Relaxed surfaces of SiSe5Sc4Ca2 (P2/m)

Miller indices refer to the conventional cell with roughly a = 6.8 Å, b = 4.0 Å, c = 9.8 Å, beta = 90.0°. A slab's termination, or an adsorbate's site, needn't be the most stable one. Unless it was free, the lattice is the bulk crystal's, which may come from another functional.

A (11-2) slab (8 Ca, 16 Sc, 20 Se and 4 Si atoms), relaxed in r2SCAN:
48
Lattice="7.9114 0 0 3.9634 11.9532 0 0 0 23.6915" pbc="T T F"
Se 5.933 6.177 7.445
Se 9.887 6.216 7.419
Se 5.913 1.845 7.568
Se 1.983 1.88 7.577
Ca 3.951 3.997 7.605
Ca 7.908 3.99 7.586
Si 5.939 10.02 7.587
Se 9.877 10.005 7.628
Sc 4.046 8.206 7.821
Sc 7.818 8.2 7.83
Sc 7.841 11.856 7.928
Sc 4.005 11.885 7.968
Sc 1.897 1.832 10.416
Se 7.921 3.875 10.441
Ca 1.981 5.965 10.351
Ca 5.935 5.959 10.375
Sc 5.86 10.107 10.376
Sc 9.984 10.131 10.449
Si 7.904 0.011 10.544
Sc 5.994 1.868 10.476
Se 3.947 3.833 10.465
Se 3.953 8.075 10.451
Se 7.923 8.122 10.455
Se 7.92 11.951 10.543
Si 5.952 1.943 13.148
Se 1.989 1.956 13.149
Sc 7.863 0.085 13.215
Sc 7.836 3.776 13.243
Se 1.986 5.785 13.236
Se 5.955 5.832 13.24
Se 5.962 10.073 13.226
Sc 4.048 0.121 13.275
Sc 4.049 3.799 13.316
Ca 3.973 7.948 13.317
Ca 7.928 7.941 13.341
Se 9.899 10.032 13.25
Sc 5.903 2.021 15.723
Sc 2.068 2.05 15.764
Sc 2.091 5.707 15.862
Sc 5.862 5.701 15.871
Se 3.962 0.073 16.114
Se 7.944 0.109 16.124
Si 3.969 3.886 16.104
Se 7.943 3.902 16.063
Ca 5.957 9.91 16.086
Ca 9.912 9.917 16.106
Se 3.976 7.73 16.247
Se 7.934 7.69 16.273

A (101) slab (4 Ca, 8 Sc, 10 Se and 2 Si atoms), relaxed in r2SCAN with the first 12 atoms held:
24
Lattice="3.9441 0 0 0 11.9802 0 0 0 23.7218" pbc="T T F"
Se 0 4.185 10.374
Sc 1.972 6.228 10.445
Ca 1.972 2.054 10.485
Si 0 8.044 10.485
Sc 1.972 9.86 10.525
Se 0 11.902 10.596
Sc 0 8.091 13.126
Se 1.972 6.136 13.222
Ca 0 4.022 13.293
Se 1.972 10.012 13.293
Se 1.972 1.908 13.364
Sc 0 11.933 13.459
Se 1.972 2.277 7.479
Se 1.972 6.1 7.531
Se 1.972 9.935 7.588
Ca 0 0.064 7.716
Sc 0 4.232 7.804
Sc 0 8.018 7.959
Sc 1.972 10.137 15.92
Sc 1.972 1.806 16.011
Ca 1.972 6.011 16.093
Se 0 8.144 16.076
Si 0 11.965 16.168
Se 0 3.847 16.259
